Relaxed structures from a DFT study of an O vacancy in amorphous InGaZnO4 of low density (4.75 g/cm³)

They can include metastable forms and reference structures, such as a clean host or a free molecule. Learned potentials proposed many of the starting structures, and made any amorphous part.

A periodic cell (Ga24In24O95Zn24, charge +2), relaxed in HSE06:
167
Lattice="13.9184 0 0 0 13.9184 0 0 0 13.9184" pbc="T T T"
O 4.191 0.642 0.133
O 0.771 6.255 0.062
O 6.433 2.223 0.233
In 13.452 4.503 0.422
O 9.603 12.547 0.441
O 0.971 0.801 0.575
Ga 10.067 10.768 0.556
O 5.959 11.773 0.667
O 12.251 13.555 0.662
O 9.232 3.259 0.811
O 13.655 8.962 0.813
In 1.421 10.283 0.751
In 6.055 0.14 1.055
O 6.713 5.292 1.136
O 12.576 2.659 1.275
In 7.173 10.32 1.379
Ga 13.272 0.958 1.453
Zn 7.419 3.516 1.515
O 2.747 11.905 1.547
O 10.424 6.739 1.553
O 4.618 7.67 1.648
Zn 12.393 11.868 1.682
In 0.375 7.302 1.891
Zn 9.656 13.607 1.984
In 10.72 2.923 2.126
O 7.406 8.433 2.077
O 10.179 9.875 2.153
O 13.443 5.452 2.256
O 1.966 8.89 2.32
O 7.716 0.281 2.382
O 0.136 11.239 2.498
In 6.357 6.691 2.57
Zn 11.724 5.894 2.812
In 9.33 7.941 2.841
Ga 3.692 8.633 2.861
Ga 3.963 11.967 2.887
O 8.016 11.425 3.012
O 10.918 12.311 3.034
O 5.319 13.171 3.011
O 13.393 0.409 3.213
O 10.244 1.167 3.199
O 4.664 10.265 3.296
O 7.511 3.263 3.437
O 10.798 4.31 3.586
Zn 0.549 9.703 3.648
Ga 7.049 12.858 3.581
O 8.23 6.217 3.739
Ga 9.738 10.909 3.719
In 0.762 12.806 3.713
O 13.595 8.049 3.783
In 8.377 1.59 4.142
O 5.466 5.617 4.098
O 10.872 6.928 4.299
O 2.724 12.473 4.314
Ga 9.745 5.467 4.529
O 9.197 9.242 4.485
In 11.737 13.626 4.464
O 3.789 8.102 4.604
In 7.041 4.563 5.003
Zn 12.096 8.193 4.968
Ga 5.284 9.765 5.036
O 7.686 13.749 5.056
O 13.354 12.503 5.264
O 6.378 8.325 5.491
O 1.321 10.165 5.464
O 10.11 11.538 5.506
O 6.788 10.854 5.603
In 4.998 6.662 5.815
Ga 7.938 9.301 5.777
Ga 2.683 11.486 5.856
O 10.642 0.475 6.01
O 8.986 4.75 6.003
O 7.526 2.364 6.089
O 4.007 10.29 6.221
In 2.55 8.626 6.28
O 12.036 9.545 6.264
Zn 13.453 10.879 6.317
Zn 9.259 13.047 6.304
O 6.252 5.355 6.821
Ga 10.576 10.422 6.949
In 6.776 0.64 6.964
O 5.282 13.047 6.967
O 3.456 7.007 7.116
Ga 6.579 11.71 7.243
O 9.007 9.434 7.292
In 8.675 3.43 7.5
O 2.381 12.116 7.54
O 7.927 12.917 7.643
Zn 11.197 0.995 7.734
Zn 3.783 13.28 8.048
O 13.84 11.079 8.189
O 2.192 9.072 8.325
O 9.891 2.141 8.443
O 10.944 11.562 8.417
O 6.576 10.427 8.544
Zn 6.255 5.518 8.743
Ga 1.623 10.765 8.673
O 6.179 1.285 8.812
O 12.588 0.425 8.873
Zn 12.795 12.454 8.903
Zn 3.409 7.74 8.955
Zn 8.343 9.544 9.092
O 7.729 3.855 9.272
O 5.04 4.14 9.535
O 3.614 0.127 9.75
Ga 6.259 2.843 9.764
O 4.725 6.805 9.877
O 0.756 2.425 10.052
O 7.303 6.63 10.077
Zn 5.62 0.094 10.23
Ga 13.029 1.577 10.232
Zn 9.805 2.585 10.302
Ga 5.987 10.543 10.269
Ga 10.761 11.314 10.265
Zn 2.514 1.62 10.369
O 9.815 9.766 10.375
O 11.788 2.864 10.525
O 1.93 11.127 10.455
O 4.666 9.39 10.789
Ga 5.931 7.781 10.919
O 7.24 9.2 10.881
O 12.552 11.698 10.862
O 6.03 12.247 10.86
Zn 2.726 12.824 11
O 9.831 4.561 11.092
In 4.089 5.088 11.066
O 13.585 5.696 11.108
O 2.252 6.002 11.148
In 1.132 4.19 11.163
Ga 8.333 5.628 11.164
In 11.855 4.739 11.326
O 5.865 1.848 11.376
O 3.059 3.139 11.446
Zn 0.293 10.854 11.548
O 10.184 12.578 11.514
O 13.089 0.644 11.868
O 8.927 1.942 11.926
O 13.724 8.982 11.916
Zn 3.225 10.154 11.852
O 2.032 0.483 12.023
In 9.054 8.863 12.072
In 0.937 7.256 12.199
O 7.416 4.513 12.316
O 8.999 6.829 12.505
O 3.673 11.979 12.496
Ga 7.288 1.627 12.589
In 12 12.901 12.613
O 5.585 7.089 12.653
Zn 8.744 12.9 12.678
Ga 0.594 1.404 12.78
Zn 5.582 12.229 12.764
O 0.367 3.247 12.884
Zn 9.224 3.652 12.904
In 4.43 2.443 13.005
O 4.63 4.517 13.019
O 7.086 13.738 13.015
O 10.987 8.351 13.056
O 2.584 8.826 13.144
Ga 6.196 5.421 13.35
Ga 12.542 9.233 13.327
O 0.909 11.687 13.25
O 11.59 5.169 13.371
O 8.548 10.132 13.624
Ga 10.499 6.659 13.676
Zn 4.124 7.837 13.725
O 11.812 10.932 13.777
In 2.477 13.228 13.845

A periodic cell (Ga24In24O95Zn24), relaxed in r2SCAN:
167
Lattice="13.9184 0 0 0 13.9184 0 0 0 13.9184" pbc="T T T"
O 6.358 2.148 0.128
O 1.485 6.232 0.213
In 0.106 4.459 0.37
Ga 10.356 10.763 0.442
O 12.22 11.557 0.45
O 9.776 12.579 0.533
O 0.578 0.269 0.591
O 13.274 8.7 0.639
O 5.802 11.784 0.611
In 0.309 10.541 0.757
In 6.033 0.106 0.994
O 11.468 0.76 1.008
O 8.994 2.741 1.077
O 6.599 5.15 1.134
O 10.517 7.114 1.325
O 12.905 2.963 1.407
In 7.044 10.363 1.352
Ga 13.222 1.163 1.566
Zn 7.251 3.377 1.624
O 4.635 7.752 1.684
In 0.57 7.371 1.785
In 10.844 2.853 1.922
O 13.403 5.647 1.916
O 7.454 8.439 1.854
O 2.419 12.37 1.903
Zn 9.764 13.889 1.977
O 1.913 9.087 2.102
O 10.373 10.087 2.19
O 7.766 0.31 2.322
Zn 12.001 11.455 2.439
Zn 11.678 5.972 2.475
In 6.407 6.685 2.517
O 13.856 11.102 2.727
In 9.361 8.048 2.755
Ga 3.587 8.733 2.806
O 5.284 13.274 2.95
O 7.824 11.44 3.004
Ga 3.861 12.146 3.004
O 10.743 4.437 3.223
O 10.699 12.559 3.242
O 13.454 0.572 3.272
O 4.547 10.384 3.296
O 10.331 1.377 3.486
O 7.237 3.234 3.537
In 0.848 12.888 3.502
O 8.287 6.323 3.567
Ga 7.019 12.989 3.552
Zn 0.785 9.633 3.723
Ga 9.524 11.072 3.732
O 13.863 7.945 3.76
O 5.55 5.63 4.103
O 10.915 6.979 4.087
In 8.383 1.679 4.152
Ga 9.764 5.497 4.34
O 9.108 9.311 4.358
O 3.493 8.012 4.492
O 2.744 12.63 4.477
In 11.767 13.884 4.528
Zn 12.251 8.132 4.717
Ga 5.3 9.982 4.998
O 7.516 13.889 5.032
O 13.372 12.582 5.069
In 7.059 4.526 5.175
O 6.305 8.429 5.206
O 1.306 10.249 5.478
O 9.866 11.524 5.5
O 6.831 10.899 5.628
In 4.987 6.794 5.69
Ga 7.9 9.28 5.712
O 9.096 4.767 5.864
O 12.118 9.56 5.924
Ga 2.646 11.536 5.916
O 7.713 2.461 6.159
O 3.986 10.306 6.198
Zn 13.402 11.041 6.172
O 10.856 0.351 6.314
In 2.504 8.64 6.267
Ga 10.57 10.214 6.598
O 6.271 5.571 6.826
In 6.829 0.708 6.912
Zn 9.706 12.867 6.91
O 5.325 12.997 6.957
O 9.064 9.22 7.13
O 3.715 7.272 7.213
Ga 6.703 11.794 7.247
In 9.391 3.21 7.297
O 2.316 12.128 7.597
O 7.99 13.045 7.707
Zn 11.178 1.4 7.859
O 13.622 11.249 8.049
O 10.575 11.383 8.113
Zn 3.853 13.133 8.067
O 1.938 9.086 8.227
O 6.926 10.505 8.544
O 5.895 1.289 8.647
Ga 1.365 10.787 8.597
Zn 6.209 5.798 8.685
Zn 8.896 10.332 8.777
Zn 3.614 8.23 8.944
Zn 12.251 12.243 8.969
O 12.122 0.335 9.127
O 8.223 3.07 9.151
Ga 6.489 2.723 9.635
O 5.499 4.223 9.576
O 3.572 13.876 9.769
O 4.65 6.85 9.931
O 4.321 9.726 10.004
Zn 5.6 0.049 10.125
O 7.303 6.677 10.118
Ga 5.951 10.517 10.096
Zn 2.334 1.319 10.333
O 0.537 2.118 10.269
Zn 9.673 2.957 10.421
O 1.748 11.036 10.381
Ga 12.694 1.458 10.46
O 9.528 9.936 10.515
O 11.633 2.943 10.645
O 9.922 5.006 10.559
O 12.53 11.321 10.722
In 4.062 4.946 10.849
O 6.054 12.225 10.762
O 2.104 5.627 10.927
Zn 2.688 12.607 10.942
Ga 5.926 7.591 11.036
O 3.167 2.896 11.116
Ga 8.433 5.772 11.216
O 6.021 1.727 11.258
In 1.177 3.804 11.34
O 6.673 9.266 11.331
Ga 10.888 10.9 11.271
Zn 0.211 10.647 11.522
In 11.69 4.87 11.614
Zn 3.19 10.021 11.602
O 13.887 8.671 11.814
O 10.226 12.511 11.854
O 1.946 0.213 12.034
O 9.009 2 12.021
O 12.845 0.635 12.139
In 8.624 9.038 12.131
O 13.641 5.065 12.21
In 1.306 7.084 12.23
O 7.61 4.537 12.335
O 11.592 6.945 12.436
O 3.701 11.768 12.411
O 2.944 8.379 12.531
Ga 7.372 1.501 12.56
O 8.786 7.05 12.602
Zn 5.577 12.171 12.648
O 5.634 6.919 12.74
In 4.437 2.26 12.79
O 4.649 4.339 12.799
O 10.935 9.692 12.834
Ga 0.566 1.111 12.87
Ga 12.42 8.473 12.92
Zn 8.594 12.485 12.906
O 7.106 13.633 13.013
O 1.115 11.433 13.111
O 1.065 2.86 13.235
Zn 9.116 3.518 13.259
Ga 6.188 5.221 13.301
In 11.551 13.346 13.305
O 10.658 4.649 13.491
Ga 10.247 6.456 13.613
O 8.486 10.457 13.654
Zn 4.141 7.68 13.785
In 2.521 12.963 13.813
O 4.168 0.478 13.882

A periodic cell (Ga24In24O95Zn24), relaxed in HSE06:
167
Lattice="13.9184 0 0 0 13.9184 0 0 0 13.9184" pbc="T T T"
O 6.362 2.14 0.12
O 1.442 6.232 0.204
In 0.066 4.464 0.366
Ga 10.372 10.767 0.437
O 12.22 11.578 0.46
O 9.783 12.575 0.539
O 0.564 0.289 0.601
O 13.292 8.713 0.621
O 5.85 11.771 0.594
In 0.279 10.561 0.742
In 6.032 0.099 0.971
O 11.469 0.758 1.029
O 9.005 2.795 1.105
O 6.57 5.15 1.137
O 10.509 7.099 1.332
In 7.089 10.367 1.345
O 12.876 2.971 1.431
Ga 13.217 1.179 1.583
Zn 7.24 3.386 1.639
O 4.648 7.752 1.704
In 0.553 7.371 1.777
O 13.388 5.653 1.906
O 7.455 8.445 1.854
O 2.421 12.395 1.896
In 10.833 2.847 1.979
Zn 9.764 13.874 1.993
O 1.922 9.049 2.117
O 10.373 10.094 2.186
O 7.753 0.307 2.303
Zn 11.669 5.96 2.502
In 6.414 6.679 2.516
Zn 12.001 11.446 2.451
In 9.357 8.039 2.748
O 13.87 11.104 2.712
Ga 3.589 8.716 2.823
O 5.275 13.262 2.913
O 7.826 11.45 3.001
Ga 3.85 12.143 3.002
O 13.458 0.573 3.284
O 10.746 4.428 3.271
O 4.521 10.383 3.319
O 10.705 12.552 3.262
O 10.304 1.368 3.506
O 8.295 6.324 3.533
In 0.845 12.888 3.496
Ga 7.003 12.995 3.527
O 7.21 3.219 3.554
O 13.844 7.938 3.743
Zn 0.784 9.616 3.706
Ga 9.518 11.063 3.731
O 5.569 5.64 4.112
O 10.898 6.975 4.107
In 8.358 1.671 4.151
O 9.081 9.305 4.336
Ga 9.744 5.502 4.352
O 3.497 8.001 4.508
O 2.728 12.622 4.47
In 11.78 13.874 4.53
Zn 12.258 8.096 4.746
Ga 5.294 9.973 5.008
O 13.372 12.558 5.044
O 7.462 13.905 5.007
In 7.03 4.497 5.191
O 6.296 8.427 5.24
O 1.312 10.222 5.468
O 9.857 11.492 5.5
O 6.822 10.887 5.637
In 4.988 6.785 5.696
Ga 7.898 9.279 5.71
O 9.056 4.773 5.866
O 12.116 9.54 5.938
Ga 2.632 11.519 5.9
O 7.719 2.446 6.159
O 3.976 10.303 6.196
Zn 13.407 11.022 6.167
O 10.898 0.325 6.315
In 2.516 8.636 6.274
Ga 10.57 10.195 6.602
O 6.235 5.535 6.826
In 6.824 0.705 6.906
Zn 9.729 12.849 6.903
O 5.332 13 6.982
O 9.066 9.201 7.123
O 3.712 7.263 7.208
Ga 6.713 11.802 7.242
In 9.383 3.222 7.294
O 2.311 12.123 7.573
O 8 13.057 7.667
Zn 11.217 1.418 7.831
O 13.638 11.257 8.039
Zn 3.822 13.158 8.043
O 10.582 11.369 8.104
O 1.942 9.085 8.22
O 6.945 10.527 8.547
O 5.902 1.285 8.637
Ga 1.374 10.786 8.588
Zn 6.199 5.77 8.69
Zn 8.912 10.311 8.777
Zn 3.614 8.209 8.946
Zn 12.269 12.249 8.964
O 12.144 0.353 9.122
O 8.209 3.082 9.142
Ga 6.481 2.718 9.621
O 5.466 4.2 9.567
O 3.553 13.885 9.758
O 4.643 6.829 9.953
O 4.343 9.694 10.014
Zn 5.581 0.052 10.118
O 7.296 6.662 10.113
Ga 5.959 10.51 10.085
Zn 2.327 1.334 10.345
O 0.532 2.138 10.284
Zn 9.658 2.971 10.418
O 1.765 11.039 10.368
Ga 12.689 1.471 10.465
O 9.925 5.028 10.535
O 9.543 9.953 10.528
O 11.621 2.95 10.623
O 12.538 11.312 10.707
In 4.05 4.93 10.847
O 6.026 12.215 10.752
O 2.101 5.618 10.957
Ga 5.931 7.583 11.03
Zn 2.684 12.619 10.951
O 3.156 2.897 11.154
Ga 8.448 5.79 11.215
O 6.017 1.73 11.252
O 6.69 9.256 11.31
Ga 10.906 10.909 11.284
In 1.167 3.807 11.366
Zn 0.227 10.651 11.506
In 11.681 4.875 11.588
Zn 3.205 10.025 11.6
O 0.002 8.667 11.81
O 10.256 12.52 11.877
O 1.927 0.215 12.046
O 8.994 2.023 12.026
In 8.626 9.051 12.116
O 12.833 0.655 12.15
O 13.611 5.029 12.209
In 1.344 7.101 12.242
O 7.631 4.572 12.349
O 11.613 6.957 12.428
O 3.691 11.778 12.423
Ga 7.366 1.502 12.548
O 8.822 7.079 12.578
O 2.967 8.389 12.552
Zn 5.573 12.159 12.642
O 5.661 6.934 12.745
In 4.455 2.271 12.796
O 4.673 4.341 12.78
O 10.974 9.71 12.834
Ga 0.554 1.12 12.88
Ga 12.445 8.478 12.9
Zn 8.611 12.499 12.912
O 7.113 13.636 12.998
O 1.108 11.444 13.116
O 1.038 2.869 13.254
Zn 9.128 3.528 13.275
Ga 6.199 5.232 13.299
In 11.557 13.362 13.326
O 10.658 4.675 13.45
Ga 10.271 6.476 13.602
O 8.513 10.449 13.644
Zn 4.185 7.7 13.794
In 2.516 12.976 13.812
O 4.17 0.491 13.874

A periodic cell (Ga24In24O95Zn24), relaxed in r2SCAN:
167
Lattice="13.9184 0 0 0 13.9184 0 0 0 13.9184" pbc="T T T"
O 4.224 0.546 0.02
In 2.61 13.089 0.038
O 6.394 2.191 0.109
O 1.563 6.229 0.243
In 0.337 10.766 0.31
O 12.144 11.591 0.324
In 0.169 4.468 0.441
Ga 10.306 10.783 0.408
O 9.709 12.607 0.502
O 13.305 8.81 0.561
O 5.809 11.838 0.64
O 0.621 0.261 0.658
In 6.107 0.147 1.013
O 11.503 0.779 0.986
O 9.036 2.644 0.966
O 6.661 5.143 1.139
O 10.424 7.115 1.295
In 7.032 10.388 1.374
O 12.946 2.975 1.461
Ga 13.239 1.166 1.61
Zn 7.343 3.36 1.566
In 0.58 7.484 1.719
O 4.651 7.74 1.662
In 10.857 2.853 1.863
O 13.405 5.749 1.875
O 7.442 8.464 1.893
O 2.538 12.51 2.001
Zn 9.786 13.901 1.961
O 2.014 9.036 2.149
O 10.391 10.074 2.141
O 7.806 0.329 2.348
Zn 12.094 11.408 2.324
Zn 11.665 6.013 2.386
In 6.38 6.705 2.473
O 0.05 11.165 2.47
In 9.342 8.059 2.763
Ga 3.667 8.753 2.807
O 7.894 11.457 2.98
O 5.361 13.319 3.005
O 10.743 4.46 3.133
Ga 3.947 12.19 3.109
O 10.787 12.533 3.142
O 13.483 0.571 3.309
O 4.628 10.418 3.287
O 10.37 1.372 3.452
O 7.332 3.207 3.479
In 0.888 12.872 3.462
O 8.253 6.274 3.6
Zn 0.807 9.742 3.587
Ga 7.087 12.984 3.576
O 13.841 8.064 3.689
Ga 9.605 11.072 3.674
O 10.914 7 4.04
O 5.487 5.696 4.076
In 8.46 1.673 4.201
Ga 9.815 5.501 4.289
O 9.145 9.335 4.355
O 2.771 12.649 4.54
In 11.789 13.82 4.5
O 3.76 8.203 4.572
Zn 12.259 8.166 4.672
In 7.092 4.63 4.948
Ga 5.241 9.851 5.013
O 13.384 12.483 5.004
O 7.643 13.847 5.063
O 6.385 8.394 5.296
O 1.359 10.226 5.431
O 9.99 11.551 5.429
O 6.782 10.895 5.583
Ga 7.923 9.339 5.701
O 9.128 4.741 5.787
In 5.079 6.777 5.791
O 12.128 9.518 5.964
Ga 2.655 11.541 5.954
O 7.639 2.424 6.145
O 10.778 0.408 6.221
Zn 13.45 10.967 6.151
In 2.559 8.67 6.298
O 4.027 10.355 6.282
Ga 10.603 10.248 6.601
O 6.405 5.466 6.764
Zn 9.629 12.877 6.79
In 6.837 0.65 6.914
O 5.294 13.027 6.98
O 9.065 9.316 7.13
O 3.748 7.284 7.248
Ga 6.618 11.745 7.214
In 8.855 3.535 7.422
O 2.305 12.12 7.647
O 7.963 12.947 7.688
Zn 11.262 1.052 7.897
O 13.636 11.177 8.04
O 10.577 11.446 8.086
Zn 3.847 13.102 8.135
O 1.939 9.077 8.254
O 10.216 2.488 8.455
O 6.866 10.509 8.552
Ga 1.376 10.775 8.635
O 6.07 1.243 8.731
Zn 6.454 5.439 8.659
Zn 8.86 10.45 8.757
Zn 3.58 8.23 9.011
Zn 12.271 12.143 8.983
O 12.291 0.209 9.208
O 7.756 3.801 9.17
O 5.114 4.182 9.398
Ga 6.263 2.804 9.661
O 3.608 13.823 9.857
O 4.224 9.857 9.985
O 7.197 6.556 10.112
Ga 5.912 10.502 10.109
Zn 5.646 0.033 10.196
O 4.444 6.96 10.182
O 0.608 2.046 10.294
Zn 9.863 2.906 10.308
Zn 2.404 1.293 10.424
Ga 12.771 1.409 10.502
O 9.445 9.968 10.497
O 1.657 11.019 10.464
O 9.962 4.934 10.572
O 12.478 11.219 10.721
O 11.82 2.926 10.862
In 3.956 4.994 10.859
O 1.981 5.577 10.871
O 6.005 12.191 10.851
Zn 2.657 12.566 11.016
Ga 8.409 5.656 11.141
Ga 5.909 7.531 11.078
O 3.137 2.885 11.231
O 5.952 1.792 11.275
O 6.635 9.223 11.296
Ga 10.819 10.886 11.277
In 1.109 3.761 11.365
Zn 0.108 10.383 11.41
Zn 3.168 9.957 11.622
In 11.714 4.873 11.692
O 13.769 8.497 11.712
O 8.972 2.027 11.835
O 10.171 12.518 11.817
O 1.945 0.146 12.13
In 8.585 9.015 12.114
O 12.892 0.54 12.161
In 1.241 7 12.234
O 7.583 4.493 12.33
O 13.663 5.098 12.309
Ga 7.368 1.545 12.507
O 11.523 6.922 12.46
O 8.729 7.002 12.514
O 2.833 8.362 12.574
O 3.557 11.716 12.555
Zn 5.487 12.14 12.701
O 4.643 4.418 12.801
O 5.679 6.97 12.834
O 10.856 9.656 12.816
Ga 0.561 1.084 12.926
In 4.45 2.339 12.853
Ga 12.362 8.443 12.943
Zn 8.528 12.482 12.868
O 7.086 13.687 12.983
Zn 9.146 3.468 13.161
O 1.039 2.836 13.271
Ga 6.21 5.252 13.314
In 11.469 13.381 13.271
O 10.622 4.636 13.532
Ga 10.143 6.433 13.593
O 8.43 10.459 13.631
Zn 4.056 7.616 13.782

A periodic cell (Ga24In24O95Zn24), relaxed in HSE06:
167
Lattice="13.9184 0 0 0 13.9184 0 0 0 13.9184" pbc="T T T"
O 4.233 0.567 0.007
In 2.613 13.125 0.042
O 6.41 2.191 0.087
O 1.516 6.219 0.243
In 0.346 10.759 0.331
O 12.151 11.597 0.347
In 0.127 4.473 0.433
Ga 10.326 10.779 0.412
O 9.721 12.595 0.518
O 13.316 8.803 0.568
O 5.864 11.825 0.614
O 0.62 0.29 0.668
In 6.114 0.145 0.976
O 11.505 0.767 1.018
O 9.054 2.708 0.997
O 6.634 5.153 1.134
O 10.401 7.082 1.311
In 7.08 10.39 1.362
O 12.918 2.977 1.48
Ga 13.239 1.178 1.628
Zn 7.334 3.378 1.576
In 0.565 7.466 1.726
O 4.662 7.765 1.667
In 10.85 2.835 1.932
O 13.386 5.741 1.874
O 7.446 8.466 1.89
O 2.527 12.525 1.989
Zn 9.791 13.878 1.986
O 10.382 10.076 2.148
O 2.007 9 2.159
O 7.793 0.328 2.319
Zn 12.091 11.401 2.34
Zn 11.651 5.992 2.411
In 6.374 6.713 2.458
O 0.052 11.161 2.488
In 9.334 8.045 2.764
Ga 3.657 8.743 2.822
O 7.887 11.462 2.981
O 5.343 13.306 2.951
Ga 3.927 12.19 3.1
O 10.752 4.443 3.193
O 10.788 12.521 3.181
O 13.485 0.569 3.322
O 4.59 10.418 3.316
O 10.338 1.36 3.484
O 7.304 3.212 3.495
In 0.879 12.868 3.464
Ga 7.062 12.993 3.538
O 8.248 6.261 3.592
Zn 0.798 9.713 3.585
O 13.836 8.036 3.694
Ga 9.588 11.059 3.685
O 5.486 5.72 4.059
O 10.898 6.998 4.059
In 8.418 1.67 4.192
Ga 9.806 5.506 4.311
O 9.106 9.32 4.341
O 2.754 12.641 4.53
In 11.805 13.812 4.511
O 3.727 8.178 4.575
Zn 12.273 8.123 4.706
In 7.079 4.661 4.931
Ga 5.236 9.859 5.027
O 13.388 12.473 4.999
O 7.564 13.867 5.026
O 6.356 8.392 5.318
O 1.352 10.207 5.429
O 9.954 11.506 5.446
O 6.778 10.876 5.607
Ga 7.909 9.319 5.707
O 9.092 4.777 5.807
In 5.048 6.772 5.776
Ga 2.637 11.525 5.938
O 12.121 9.499 5.974
O 7.677 2.394 6.148
Zn 13.444 10.955 6.153
O 10.848 0.356 6.252
In 2.551 8.663 6.298
O 4.003 10.343 6.273
Ga 10.592 10.212 6.606
O 6.36 5.456 6.739
Zn 9.676 12.846 6.819
In 6.831 0.65 6.903
O 5.304 13.022 7.004
O 9.063 9.268 7.127
O 3.721 7.267 7.233
Ga 6.643 11.759 7.217
In 8.863 3.531 7.404
O 2.299 12.119 7.623
O 7.978 12.975 7.653
Zn 11.31 1.108 7.889
O 13.646 11.188 8.037
O 10.579 11.41 8.085
Zn 3.817 13.129 8.108
O 1.938 9.079 8.245
O 10.253 2.539 8.428
Zn 6.451 5.423 8.64
O 6.889 10.533 8.561
Ga 1.383 10.777 8.623
O 6.051 1.239 8.709
Zn 8.876 10.391 8.764
Zn 3.579 8.209 9.004
Zn 12.28 12.152 8.982
O 7.744 3.78 9.129
O 12.301 0.227 9.214
O 5.104 4.171 9.389
Ga 6.254 2.795 9.631
O 3.582 13.83 9.844
O 4.24 9.824 9.996
O 7.203 6.545 10.099
Ga 5.914 10.498 10.101
Zn 5.621 0.034 10.184
O 4.453 6.941 10.18
O 0.602 2.066 10.312
Zn 9.876 2.933 10.29
Zn 2.397 1.311 10.432
O 1.669 11.021 10.449
Ga 12.767 1.422 10.516
O 9.973 4.967 10.541
O 9.467 9.969 10.516
O 12.48 11.212 10.709
In 3.955 4.984 10.845
O 5.975 12.186 10.841
O 11.82 2.942 10.853
O 1.99 5.571 10.899
Zn 2.642 12.579 11.026
Ga 8.43 5.682 11.139
Ga 5.92 7.524 11.058
O 5.956 1.796 11.256
O 3.133 2.888 11.26
O 6.653 9.215 11.272
Ga 10.836 10.889 11.298
In 1.108 3.769 11.384
Zn 0.115 10.381 11.385
Zn 3.166 9.965 11.622
In 11.716 4.894 11.663
O 13.803 8.495 11.725
O 8.969 2.056 11.826
O 10.204 12.52 11.847
O 1.927 0.153 12.144
In 8.585 9.025 12.106
O 12.876 0.563 12.181
In 1.266 7.003 12.247
O 7.616 4.53 12.339
O 13.65 5.089 12.298
Ga 7.373 1.55 12.481
O 11.544 6.941 12.459
O 8.762 7.031 12.496
O 2.853 8.361 12.578
O 3.541 11.733 12.568
Zn 5.474 12.122 12.693
In 4.478 2.355 12.845
O 4.675 4.423 12.768
O 5.706 6.983 12.821
O 10.891 9.67 12.825
Ga 0.55 1.099 12.935
Ga 12.389 8.451 12.941
Zn 8.552 12.498 12.882
O 7.103 13.697 12.962
Zn 9.169 3.474 13.17
O 1.007 2.85 13.281
Ga 6.227 5.265 13.301
In 11.488 13.379 13.303
O 10.633 4.663 13.484
Ga 10.166 6.451 13.582
O 8.458 10.448 13.624
Zn 4.106 7.653 13.775
